Relaxed structures from a DFT study of an adlayer of NH2 on Si-terminated IrSi(011) (axes b < a < c)

They can include metastable forms and reference structures, such as a clean host or a free molecule. Learned potentials proposed many of the starting structures, and made any amorphous part.

A slab (H48Ir48N24Si48), relaxed in rev-vdW-DF2 with the first 48 atoms held:
168
Lattice="13.176 0 0 -5.5698 11.9409 0 0 0 25" pbc="T T F"
Si 6.923 2.416 6
Si -0.296 2.818 6
Si 2.237 5.401 6
Si 8.194 5.803 6
Si -2.449 8.386 6
Si 3.507 8.788 6
Si 6.04 11.371 6
Si -1.179 11.774 6
Ir 0.398 0.6 6.788
Ir 4.62 2.107 6.788
Ir 8.888 3.585 6.788
Ir -0.066 5.092 6.788
Ir 4.201 6.571 6.788
Ir 8.423 8.078 6.788
Ir -0.485 9.556 6.788
Ir 3.737 11.063 6.788
Ir 6.696 0.194 7.05
Ir 10.963 1.672 7.05
Ir 2.009 3.179 7.05
Ir 6.277 4.657 7.05
Ir -2.677 6.164 7.05
Ir 1.59 7.643 7.05
Ir 5.812 9.15 7.05
Ir -3.096 10.628 7.05
Si 2.703 0.961 7.837
Si 8.66 1.364 7.837
Si 11.193 3.947 7.837
Si 3.973 4.349 7.837
Si 6.506 6.932 7.837
Si -0.713 7.334 7.837
Si 1.82 9.917 7.837
Si 7.777 10.319 7.837
Si 12.434 0.724 8.916
Si 5.215 1.126 8.916
Si 7.747 3.709 8.916
Si 0.528 4.111 8.916
Si 3.061 6.694 8.916
Si 9.018 7.096 8.916
Si -1.625 9.68 8.916
Si 4.331 10.082 8.916
Ir 10.131 0.415 9.704
Ir 1.222 1.894 9.704
Ir 5.444 3.401 9.704
Ir 9.712 4.879 9.704
Ir 0.758 6.386 9.704
Ir 5.025 7.864 9.704
Ir -3.929 9.371 9.704
Ir 0.339 10.849 9.704
Ir 2.801 4.496 9.944
Ir 7.095 5.911 9.899
Ir 6.629 10.392 9.919
Ir 7.536 1.499 10.021
Ir 11.814 2.915 9.962
Ir -1.857 7.471 10.038
Ir 2.416 8.94 9.954
Ir -2.262 11.932 9.954
Si 3.435 2.33 10.652
Si 9.562 2.631 10.703
Si -1.195 5.243 10.704
Si 4.825 5.643 10.654
Si 7.316 8.212 10.671
Si -4.596 11.587 10.748
Si 0.2 8.591 10.758
Si 2.666 11.181 10.902
Si 5.404 11.267 11.745
Si 6.008 2.312 11.784
Si 8.396 4.989 11.814
Si 1.33 5.542 11.808
Si 3.781 7.968 11.786
Si -3.473 8.246 11.844
Si -0.845 10.868 11.75
Si -0.196 1.807 11.953
Ir 6.123 4.569 12.379
Ir -3.099 10.518 12.374
Ir 6.617 0.127 12.459
Ir 3.986 1.14 12.528
Ir -2.791 6.043 12.459
Ir 1.854 3.061 12.608
Ir 3.574 5.61 12.615
Ir 1.629 7.846 12.646
Ir 8.26 2.791 12.678
Ir 7.721 7.281 12.707
Ir -1.155 8.53 12.674
Ir 5.616 9.017 12.684
Ir -0.473 4.541 12.828
Ir 9.998 0.952 12.971
H 11.104 3.22 13.016
Ir 7.572 11.437 12.952
N 11.586 2.296 13.176
Ir 3.183 10.503 13.257
Si 1.804 0.801 13.745
Si -0.609 6.521 13.91
Si 5.108 6.894 13.898
Si 3.852 3.682 14.136
Si 8.009 9.187 14.118
H 11.83 2.242 14.171
N 0.709 3.682 14.291
N 5.654 3.981 14.333
H -0.562 11.442 14.344
N 9.631 5.556 14.422
Si 1.178 9.732 14.353
N 4.753 9.75 14.369
N -2.901 11.212 14.409
N 0.453 11.413 14.362
N 4.271 1.884 14.502
H 1.757 6.023 14.492
H 8.889 6.257 14.53
N 1.125 6.83 14.473
H -2.945 8.39 14.519
H 6.261 3.191 14.568
N -0.59 9.142 14.62
Si 9.07 3.865 14.684
N 6.733 6.566 14.66
H 0.31 2.89 14.8
H 5.334 10.487 14.767
H -1.99 11.441 14.818
N 10.108 0.803 14.935
H 5.213 1.721 14.867
H 1.294 4.19 14.967
H 5.803 4.694 15.049
H -1.253 9.827 14.985
H -3.342 10.519 15.046
N 6.974 11.849 15.038
H 11.527 0.22 15.101
H 7.039 5.675 15.074
H 10.391 5.755 15.099
N -3.68 8.751 15.142
H 4.515 9.044 15.078
H 6.351 0.06 15.156
H 3.587 1.502 15.17
H 7.54 1.705 15.332
H -1.777 3.905 15.323
H 1.29 7.42 15.311
H -0.633 8.363 15.288
Si 3.224 11.747 15.339
H -0.036 0.661 15.422
H 10.339 1.709 15.4
H 6.92 7.319 15.352
N 1.645 1.402 15.482
N 4.272 7.157 15.469
H 3.301 7.466 15.524
N 10.558 3.404 15.64
N -1.249 6.502 15.637
H 7.127 11.007 15.615
H 1.846 2.355 15.79
N 3.228 4.143 15.768
H 9.238 8.005 15.793
N 7.161 9.114 15.783
H 3.421 5.142 15.933
N 7.526 0.915 15.995
H -1.896 7.188 16.028
N 1.591 9.193 16.02
H 6.184 9.248 16.024
N 7.959 4.16 16.067
H 1.865 0.733 16.222
H -0.571 6.23 16.349
H 4.78 7.372 16.328
H 7.312 3.452 16.409
H 2.524 9.389 16.39
H 3.659 3.626 16.543
H 10.433 3.648 16.626
H 7.744 9.18 16.617
H 0.892 9.325 16.756
N 3.755 10.922 16.848
H 7.83 1.268 16.907
H 8.402 4.6 16.879
H 4.66 11.268 17.175
H 3.105 10.947 17.636

A slab (H48Ir48N24Si48), relaxed in rev-vdW-DF2 with the first 48 atoms held:
168
Lattice="13.176 0 0 -5.5698 11.9409 0 0 0 25" pbc="T T F"
Si 6.923 2.416 6
Si -0.296 2.818 6
Si 2.237 5.401 6
Si 8.194 5.803 6
Si -2.449 8.386 6
Si 3.507 8.788 6
Si 6.04 11.371 6
Si -1.179 11.774 6
Ir 0.398 0.6 6.788
Ir 4.62 2.107 6.788
Ir 8.888 3.585 6.788
Ir -0.066 5.092 6.788
Ir 4.201 6.571 6.788
Ir 8.423 8.078 6.788
Ir -0.485 9.556 6.788
Ir 3.737 11.063 6.788
Ir 6.696 0.194 7.05
Ir 10.963 1.672 7.05
Ir 2.009 3.179 7.05
Ir 6.277 4.657 7.05
Ir -2.677 6.164 7.05
Ir 1.59 7.643 7.05
Ir 5.812 9.15 7.05
Ir -3.096 10.628 7.05
Si 2.703 0.961 7.837
Si 8.66 1.364 7.837
Si 11.193 3.947 7.837
Si 3.973 4.349 7.837
Si 6.506 6.932 7.837
Si -0.713 7.334 7.837
Si 1.82 9.917 7.837
Si 7.777 10.319 7.837
Si 12.434 0.724 8.916
Si 5.215 1.126 8.916
Si 7.747 3.709 8.916
Si 0.528 4.111 8.916
Si 3.061 6.694 8.916
Si 9.018 7.096 8.916
Si -1.625 9.68 8.916
Si 4.331 10.082 8.916
Ir 10.131 0.415 9.704
Ir 1.222 1.894 9.704
Ir 5.444 3.401 9.704
Ir 9.712 4.879 9.704
Ir 0.758 6.386 9.704
Ir 5.025 7.864 9.704
Ir -3.929 9.371 9.704
Ir 0.339 10.849 9.704
Ir 7.104 5.912 9.915
Ir 2.425 8.936 9.949
Ir 6.645 10.399 9.931
Ir 3.307 0.001 9.957
Ir 7.534 1.49 9.989
Ir 11.789 2.905 9.956
Ir 2.812 4.514 9.962
Ir -1.845 7.477 10.034
Si 3.435 2.343 10.664
Si -1.189 5.227 10.717
Si 4.851 5.634 10.675
Si 7.322 8.212 10.662
Si 0.213 8.592 10.761
Si 2.633 11.205 10.841
Si -4.613 11.609 10.762
Si 9.518 2.647 10.86
Si 5.282 11.143 11.689
Si 6.068 2.311 11.792
Si 8.444 4.945 11.837
Si 1.359 5.624 11.819
Si 3.846 7.97 11.787
Si -3.459 8.26 11.83
Si -0.887 10.879 11.753
Si -0.17 1.871 11.964
Ir 6.146 4.534 12.428
Ir -2.756 6.085 12.445
Ir -3.151 10.528 12.364
Ir 6.565 0.096 12.451
Ir 3.997 1.169 12.538
Ir 1.895 3.093 12.642
Ir 3.605 5.627 12.64
Ir 7.745 7.291 12.694
Ir 1.695 7.921 12.656
Ir -1.145 8.566 12.672
Ir 10.417 1.083 12.8
Ir 5.654 9.038 12.758
Ir 8.389 2.871 12.943
Ir -0.413 4.622 12.867
H 11.105 3.378 13.039
Ir 7.509 11.499 12.974
Ir 3.233 10.629 13.127
N 11.766 2.575 13.231
Si 1.752 0.861 13.745
Si -0.504 6.607 13.907
Si 5.141 6.941 13.905
Si 8.021 9.195 14.106
H 11.892 2.503 14.245
Si 3.844 3.726 14.178
N 0.775 3.776 14.322
Si 1.235 9.744 14.293
N -2.905 11.279 14.345
N 5.64 4.043 14.412
N 4.701 9.862 14.389
H 6.706 1.499 14.477
N 4.235 1.928 14.529
N 9.745 5.723 14.458
H 1.852 6.088 14.46
H 8.992 6.415 14.543
N 1.216 6.894 14.483
H -2.891 8.509 14.534
N 0.558 11.45 14.483
N 6.785 6.542 14.628
N -0.549 9.21 14.6
H -0.444 11.53 14.64
H -1.959 11.503 14.659
Si 8.73 0.312 14.82
N 10.294 0.956 14.848
N 7.647 1.757 14.766
H 0.34 3.01 14.843
H 6.241 3.303 14.769
Si 9.275 4.038 14.794
H 7.132 5.609 14.819
H 5.271 10.591 14.815
H 5.124 1.775 15.013
H 1.365 4.278 14.995
H -1.202 9.906 14.963
H -3.306 10.589 15.018
H 3.487 1.569 15.146
H 5.701 4.838 15.055
H -2.671 5.961 15.12
N -3.651 8.85 15.137
H 4.452 9.123 15.07
N 7 11.778 15.103
H 11.56 0.222 15.153
H 10.495 1.86 15.301
H 1.373 7.483 15.326
H -0.577 8.452 15.293
H 1.001 11.851 15.328
H 7.039 7.226 15.369
H 0.005 0.566 15.502
N 1.633 1.419 15.501
N 4.376 7.327 15.512
H -1.647 4.271 15.609
H 3.369 7.221 15.614
H 7.667 2.265 15.665
N 10.761 3.601 15.721
N -1.128 6.591 15.655
H 7.113 10.916 15.652
H 1.791 2.37 15.837
N 3.233 4.132 15.845
H 9.313 8.136 15.838
N 7.168 9.026 15.758
H 6.171 9.1 15.937
N 1.705 9.175 15.95
H 3.364 5.123 16.068
H -1.767 7.277 16.063
H 2.708 9.206 16.134
H 1.859 0.739 16.23
N 8.241 4.048 16.274
H 7.252 4.293 16.263
H -0.413 6.364 16.349
H 4.861 7.035 16.361
N 2.712 11.838 16.522
H 3.67 3.595 16.603
H 7.701 9.188 16.613
H 10.605 3.453 16.72
H 1.236 9.678 16.708
H 3.157 11.017 16.934
H 8.513 0.693 17.129
H 8.671 4.541 17.059

A slab (H48Ir48N24Si48), relaxed in rev-vdW-DF2 with the first 48 atoms held:
168
Lattice="13.176 0 0 -5.5698 11.9409 0 0 0 25" pbc="T T F"
Si 6.923 2.416 6
Si -0.296 2.818 6
Si 2.237 5.401 6
Si 8.194 5.803 6
Si -2.449 8.386 6
Si 3.507 8.788 6
Si 6.04 11.371 6
Si -1.179 11.774 6
Ir 0.398 0.6 6.788
Ir 4.62 2.107 6.788
Ir 8.888 3.585 6.788
Ir -0.066 5.092 6.788
Ir 4.201 6.571 6.788
Ir 8.423 8.078 6.788
Ir -0.485 9.556 6.788
Ir 3.737 11.063 6.788
Ir 6.696 0.194 7.05
Ir 10.963 1.672 7.05
Ir 2.009 3.179 7.05
Ir 6.277 4.657 7.05
Ir -2.677 6.164 7.05
Ir 1.59 7.643 7.05
Ir 5.812 9.15 7.05
Ir -3.096 10.628 7.05
Si 2.703 0.961 7.837
Si 8.66 1.364 7.837
Si 11.193 3.947 7.837
Si 3.973 4.349 7.837
Si 6.506 6.932 7.837
Si -0.713 7.334 7.837
Si 1.82 9.917 7.837
Si 7.777 10.319 7.837
Si 12.434 0.724 8.916
Si 5.215 1.126 8.916
Si 7.747 3.709 8.916
Si 0.528 4.111 8.916
Si 3.061 6.694 8.916
Si 9.018 7.096 8.916
Si -1.625 9.68 8.916
Si 4.331 10.082 8.916
Ir 10.131 0.415 9.704
Ir 1.222 1.894 9.704
Ir 5.444 3.401 9.704
Ir 9.712 4.879 9.704
Ir 0.758 6.386 9.704
Ir 5.025 7.864 9.704
Ir -3.929 9.371 9.704
Ir 0.339 10.849 9.704
Ir 6.6 10.384 9.834
Ir 7.508 1.444 9.883
Ir 11.747 2.892 9.912
Ir 2.413 8.951 9.929
Ir 2.841 4.554 10.048
Ir 7.146 5.952 9.993
Ir -2.295 11.927 10.014
Ir -1.811 7.473 10.066
Si 3.433 2.336 10.672
Si 4.884 5.655 10.665
Si 7.323 8.26 10.666
Si -1.164 5.187 10.792
Si 0.212 8.617 10.769
Si 9.415 2.568 10.931
Si 2.742 11.192 10.873
Si -4.668 11.635 10.858
Si 3.812 8.185 11.739
Si 6.215 2.354 11.751
Si 1.348 5.736 11.816
Si -3.278 8.33 11.804
Si -0.859 10.887 11.783
Si 5.614 11.302 11.755
Si -0.225 2.173 11.898
Si 8.605 4.977 11.866
Ir 6.703 0.124 12.391
Ir 4.103 1.134 12.522
Ir 3.541 5.87 12.545
Ir 5.786 9.032 12.458
Ir 2.059 3.171 12.646
Ir 6.136 4.694 12.629
Ir -2.623 6.115 12.57
Ir 7.935 7.204 12.646
Ir 1.706 8.039 12.652
Ir -1.075 8.656 12.745
Ir -3.227 10.566 12.666
Ir 10.37 1.184 12.801
Ir 0.063 0.153 13.015
Ir -0.276 4.687 12.952
H 11.021 3.551 13.05
N 11.697 2.767 13.209
Ir 8.36 3.059 13.177
Ir 3.425 10.613 13.219
Si 4.153 3.75 13.744
Si 5.877 6.873 13.841
Si 2.088 1.028 13.927
Si -0.433 6.678 14.01
Si 8.695 8.938 14.082
H 11.862 2.676 14.22
N 5.076 9.793 14.248
N 4.777 2.077 14.287
N 4.123 6.863 14.341
H 3.614 7.758 14.349
H 5.786 1.912 14.355
N 0.969 3.831 14.388
N 6.967 4.022 14.429
Si 1.396 9.95 14.368
N 0.726 11.643 14.408
H 1.892 6.214 14.524
N 1.297 7.046 14.509
N 9.842 5.568 14.639
H 8.996 6.155 14.58
N -0.383 9.35 14.617
H 5.725 10.521 14.559
N -2.868 11.322 14.61
H -0.271 11.757 14.584
H -2.427 8.095 14.742
N 10.324 0.976 14.834
H 0.509 3.093 14.926
H -1.897 11.383 14.926
H 6.379 3.421 15.012
H 1.564 4.376 15.02
H 7.165 4.854 14.999
H 4.869 9.171 15.035
H -1.06 10.015 14.995
H 6.817 0.333 15.064
H 4.28 1.773 15.14
Si 9.505 3.863 15.114
H 3.854 6.272 15.141
N 12.848 0.246 15.235
H 11.815 0.447 15.268
H -2.665 5.977 15.311
H 1.505 7.64 15.338
N -3.191 8.524 15.275
H -0.388 8.596 15.317
H -3.376 10.81 15.341
H 10.597 1.801 15.368
Si 3.612 11.791 15.351
N 3.93 4.362 15.472
H 6.75 9.034 15.494
N 7.674 9.46 15.493
N 2.276 1.644 15.639
N 6.394 6.687 15.568
H 7.488 11.225 15.578
H 0.195 0.943 15.769
H -1.43 4.358 15.786
H 4.798 4.77 15.843
N -0.962 6.603 15.791
H 7.335 6.973 15.835
N 11.122 3.545 15.856
H -3.532 7.829 15.948
H 1.97 2.557 15.966
N 1.797 9.396 16.032
H 3.695 3.594 16.107
N 7.932 0.726 16.28
H 5.74 6.932 16.315
H -1.516 7.317 16.268
H 2.242 0.968 16.401
H -0.17 6.373 16.395
H 8.131 9.216 16.374
H 2.728 9.594 16.423
H 8.213 1.682 16.541
N 8.634 3.764 16.666
H 7.642 3.976 16.744
H 5.287 10.581 16.664
N 4.291 10.805 16.707
H 11.078 3.252 16.835
H 1.087 9.526 16.758
H 7.516 0.244 17.079
H 9.122 4.152 17.475
H 4.128 11.262 17.607

A slab (H48Ir48N24Si48), relaxed in rev-vdW-DF2 with the first 48 atoms held:
168
Lattice="13.176 0 0 -5.5698 11.9409 0 0 0 25" pbc="T T F"
Si 6.923 2.416 6
Si -0.296 2.818 6
Si 2.237 5.401 6
Si 8.194 5.803 6
Si -2.449 8.386 6
Si 3.507 8.788 6
Si 6.04 11.371 6
Si -1.179 11.774 6
Ir 0.398 0.6 6.788
Ir 4.62 2.107 6.788
Ir 8.888 3.585 6.788
Ir -0.066 5.092 6.788
Ir 4.201 6.571 6.788
Ir 8.423 8.078 6.788
Ir -0.485 9.556 6.788
Ir 3.737 11.063 6.788
Ir 6.696 0.194 7.05
Ir 10.963 1.672 7.05
Ir 2.009 3.179 7.05
Ir 6.277 4.657 7.05
Ir -2.677 6.164 7.05
Ir 1.59 7.643 7.05
Ir 5.812 9.15 7.05
Ir -3.096 10.628 7.05
Si 2.703 0.961 7.837
Si 8.66 1.364 7.837
Si 11.193 3.947 7.837
Si 3.973 4.349 7.837
Si 6.506 6.932 7.837
Si -0.713 7.334 7.837
Si 1.82 9.917 7.837
Si 7.777 10.319 7.837
Si 12.434 0.724 8.916
Si 5.215 1.126 8.916
Si 7.747 3.709 8.916
Si 0.528 4.111 8.916
Si 3.061 6.694 8.916
Si 9.018 7.096 8.916
Si -1.625 9.68 8.916
Si 4.331 10.082 8.916
Ir 10.131 0.415 9.704
Ir 1.222 1.894 9.704
Ir 5.444 3.401 9.704
Ir 9.712 4.879 9.704
Ir 0.758 6.386 9.704
Ir 5.025 7.864 9.704
Ir -3.929 9.371 9.704
Ir 0.339 10.849 9.704
Ir 2.831 4.473 9.849
Ir -1.36 2.975 9.909
Ir 7.49 1.524 10.038
Ir 7.102 5.967 10.043
Ir -1.853 7.434 10.001
Ir 2.443 8.96 9.957
Ir 6.637 10.464 10.005
Ir -2.255 11.914 9.967
Si 9.521 2.665 10.65
Si 0.182 8.592 10.732
Si 2.582 11.257 10.741
Si -4.481 11.631 10.714
Si 3.552 2.238 10.764
Si -1.123 5.184 10.794
Si 4.835 5.539 10.792
Si 7.278 8.293 10.805
Si 1.326 5.488 11.748
Si 8.373 4.858 11.81
Si 3.93 7.978 11.77
Si -3.438 8.283 11.812
Si -0.932 10.794 11.763
Si 5.092 11.36 11.767
Si 5.933 2.552 11.891
Si 0.164 1.885 12.168
Ir 2.046 3.295 12.268
Ir 10.762 1.755 12.418
Ir -2.684 5.972 12.403
Ir 7.285 11.569 12.525
Ir 8.155 2.634 12.611
Ir 1.66 7.738 12.557
Ir -1.205 8.44 12.612
Ir 7.861 7.023 12.685
Ir -3.17 10.671 12.661
Ir 3.673 5.872 12.793
Ir 5.849 9.141 12.809
Ir 3.255 10.23 12.763
Ir 0.929 11.821 12.767
Ir 4.102 1.386 13.003
Ir -0.515 4.245 13.092
Ir 6.166 4.666 13.126
Si 5.588 6.92 13.7
Si 9.371 0.403 13.812
Si 1.072 9.664 13.875
N -0.19 2.357 13.977
N 1.351 4.194 14.026
Si 10.487 3.404 14.217
H 1.771 5.109 14.174
H 8.852 5.109 14.203
N 9.875 5.085 14.175
Si -0.86 6.445 14.176
N 5.234 0.247 14.303
H 12.19 1.826 14.33
N 2.531 6.907 14.296
H -1.402 10.064 14.313
Si 4.709 3.233 14.351
H -3.915 8.655 14.378
N -0.661 9.361 14.419
N 4.454 9.561 14.384
N -4.016 9.702 14.361
Si 7.388 9.905 14.441
N 7.731 0.509 14.529
Si 2.699 0.383 14.574
N 8.761 2.964 14.633
H 0.588 2.241 14.655
N 7.244 11.659 14.674
N 8.398 7.269 14.76
H 3.12 7.548 14.824
H -0.676 11.375 14.802
H 7.29 1.348 14.916
H 1.381 3.702 14.92
H 1.749 6.612 14.942
H 4.362 8.698 14.943
H 5.631 0.907 15.006
H 8.102 3.695 15.049
H 10.252 5.629 14.966
H 4.773 10.315 15
N 6.9 4.794 15.15
H 6.3 11.883 15.054
H 0.338 0.276 15.166
H 8.719 2.13 15.224
H 8.655 6.41 15.24
H -0.925 8.707 15.182
H -3.621 10.051 15.25
H 1.956 11.644 15.152
H 3.244 4.919 15.332
H 7.157 5.773 15.275
H -2.906 7.478 15.261
H 7.649 7.658 15.341
N 10.198 0.244 15.441
N 5.231 7.155 15.433
N -1.953 7.15 15.475
N 3.611 3.997 15.585
N 0.318 6.203 15.596
N 1.633 9.802 15.583
N 1.867 1.544 15.662
H 2.406 2.432 15.722
N 5.685 2.413 15.717
H 10.588 1.147 15.777
H 6.104 4.707 15.787
H 2.597 9.536 15.78
N 11.08 3.093 15.895
H 0.411 5.234 15.898
H 4.915 6.332 15.941
H 5.855 7.75 15.999
N -2.472 11.311 16.036
H 6.433 2.981 16.117
H -1.15 3.402 16.118
N 7.014 9.351 16.145
H -1.895 10.47 16.08
H 3.986 11.852 16.169
H 1.017 9.435 16.31
H -1.905 6.801 16.434
H 0.112 6.782 16.411
H 5.085 2.104 16.489
H 4.054 4.068 16.504
H 1.639 1.224 16.608
H 10.438 3.41 16.627
H 6.324 9.967 16.586
H 7.848 9.384 16.74
H -2.365 11.825 16.909

A slab (H48Ir48N24Si48), relaxed in rev-vdW-DF2 with the first 48 atoms held:
168
Lattice="13.176 0 0 -5.5698 11.9409 0 0 0 25" pbc="T T F"
Si 6.923 2.416 6
Si -0.296 2.818 6
Si 2.237 5.401 6
Si 8.194 5.803 6
Si -2.449 8.386 6
Si 3.507 8.788 6
Si 6.04 11.371 6
Si -1.179 11.774 6
Ir 0.398 0.6 6.788
Ir 4.62 2.107 6.788
Ir 8.888 3.585 6.788
Ir -0.066 5.092 6.788
Ir 4.201 6.571 6.788
Ir 8.423 8.078 6.788
Ir -0.485 9.556 6.788
Ir 3.737 11.063 6.788
Ir 6.696 0.194 7.05
Ir 10.963 1.672 7.05
Ir 2.009 3.179 7.05
Ir 6.277 4.657 7.05
Ir -2.677 6.164 7.05
Ir 1.59 7.643 7.05
Ir 5.812 9.15 7.05
Ir -3.096 10.628 7.05
Si 2.703 0.961 7.837
Si 8.66 1.364 7.837
Si 11.193 3.947 7.837
Si 3.973 4.349 7.837
Si 6.506 6.932 7.837
Si -0.713 7.334 7.837
Si 1.82 9.917 7.837
Si 7.777 10.319 7.837
Si 12.434 0.724 8.916
Si 5.215 1.126 8.916
Si 7.747 3.709 8.916
Si 0.528 4.111 8.916
Si 3.061 6.694 8.916
Si 9.018 7.096 8.916
Si -1.625 9.68 8.916
Si 4.331 10.082 8.916
Ir 10.131 0.415 9.704
Ir 1.222 1.894 9.704
Ir 5.444 3.401 9.704
Ir 9.712 4.879 9.704
Ir 0.758 6.386 9.704
Ir 5.025 7.864 9.704
Ir -3.929 9.371 9.704
Ir 0.339 10.849 9.704
Ir 2.843 4.503 9.932
Ir 7.087 5.954 9.918
Ir -1.832 7.457 9.931
Ir 6.64 10.475 9.882
Ir 3.295 0.004 9.967
Ir -1.341 2.984 9.954
Ir 2.44 8.999 9.996
Ir 7.537 1.492 10.075
Si 9.616 2.631 10.732
Si 7.319 8.226 10.682
Si 3.471 2.29 10.768
Si 0.158 8.636 10.795
Si -4.602 11.65 10.807
Si -1.13 5.246 10.876
Si 4.747 5.62 10.956
Si 2.664 11.243 10.955
Si -3.279 8.423 11.727
Si -0.764 11.147 11.738
Si 6.038 2.365 11.756
Si 8.613 5.019 11.765
Si 0.13 2.06 11.884
Si 1.366 5.515 11.869
Si 3.876 7.833 11.872
Si 5.244 11.575 11.856
Ir 5.761 9.212 12.259
Ir 6.355 4.582 12.369
Ir 2.047 3.303 12.458
Ir -2.702 6.33 12.469
Ir 1.658 7.72 12.548
Ir -3.029 10.617 12.494
Ir 11.061 1.827 12.58
Ir 8.484 2.866 12.778
Ir 6.579 0.199 12.87
Ir 7.806 7.252 12.857
Ir -0.838 8.975 12.949
Ir 7.594 11.695 12.978
Ir 4.005 1.67 13.104
Ir -0.516 4.677 13.145
Ir 3.429 10.589 13.192
Ir 4.139 5.712 13.552
Si 8.164 9.451 13.572
N 6.98 3.511 14.017
Si -0.655 6.879 14.044
Si 1.819 0.851 14.128
N 4.935 9.534 14.07
N 9.219 6.4 14.173
N -2.254 9.732 14.244
Si 0.725 10.125 14.245
H 6.383 2.736 14.283
N 5.194 0.67 14.424
Si 6.116 6.63 14.52
N 1.062 7.207 14.53
H 4.539 8.712 14.527
H -0.168 1.979 14.589
Si 9.789 3.111 14.646
H 8.884 5.531 14.598
N 10.504 1.49 14.724
Si 4.145 3.519 14.73
H -2.849 9.022 14.675
H 5.581 10.144 14.658
N -1.881 4.076 14.811
H 7.179 4.157 14.799
H 1.651 4.834 14.756
H 2.616 8.658 14.752
N 2.37 9.648 14.819
N 0.676 4.572 14.919
H 9.368 7.104 14.906
H -2.178 10.509 14.924
H -0.834 11.816 14.871
Si 9.377 0.114 15.029
H 1.905 6.648 14.973
N 6.754 11.279 15.009
H 7.245 0.993 15.095
H 5.497 1.277 15.204
N 0.68 1.896 15.17
H 0.689 3.574 15.221
H 0.971 8.012 15.166
H -2.012 4.964 15.324
N 8.527 9.065 15.298
H 11.312 1.437 15.352
H -1.266 3.529 15.43
N 3.276 6.191 15.408
H 12.238 0.224 15.498
H 7.432 10.765 15.573
N 2.573 0.099 15.652
H 0.29 5.173 15.66
N -1.303 6.8 15.734
H 7.714 8.6 15.743
H 2.68 10.006 15.736
N 7.923 0.712 15.802
N 6.936 5.555 15.78
H 2.047 2.9 15.904
H 3.836 6.896 15.899
H -2.279 7.063 15.875
N 5.886 7.813 15.928
H -4.253 9.768 15.928
N 0.136 10.18 15.931
H 0.445 1.394 16.032
N 2.943 3.365 16.026
H 3.155 5.398 16.049
H 5.426 8.717 15.995
H 3.07 0.858 16.136
N 5.363 3.133 16.06
H 6.376 3.133 16.114
N 9.047 3.44 16.232
H -0.848 10.285 16.172
H 8.342 4.19 16.252
H -3.726 11.74 16.312
H 8.144 1.55 16.363
H 6.211 5.099 16.352
H 7.481 6.164 16.398
H -0.755 7.383 16.374
H 0.702 10.774 16.546
N 4.344 11.199 16.483
H 5.324 10.966 16.618
H 5.804 7.346 16.83
H 4.979 2.648 16.868
H 3.223 3.421 17.002
H 9.725 3.624 16.976
H 3.875 11.48 17.342
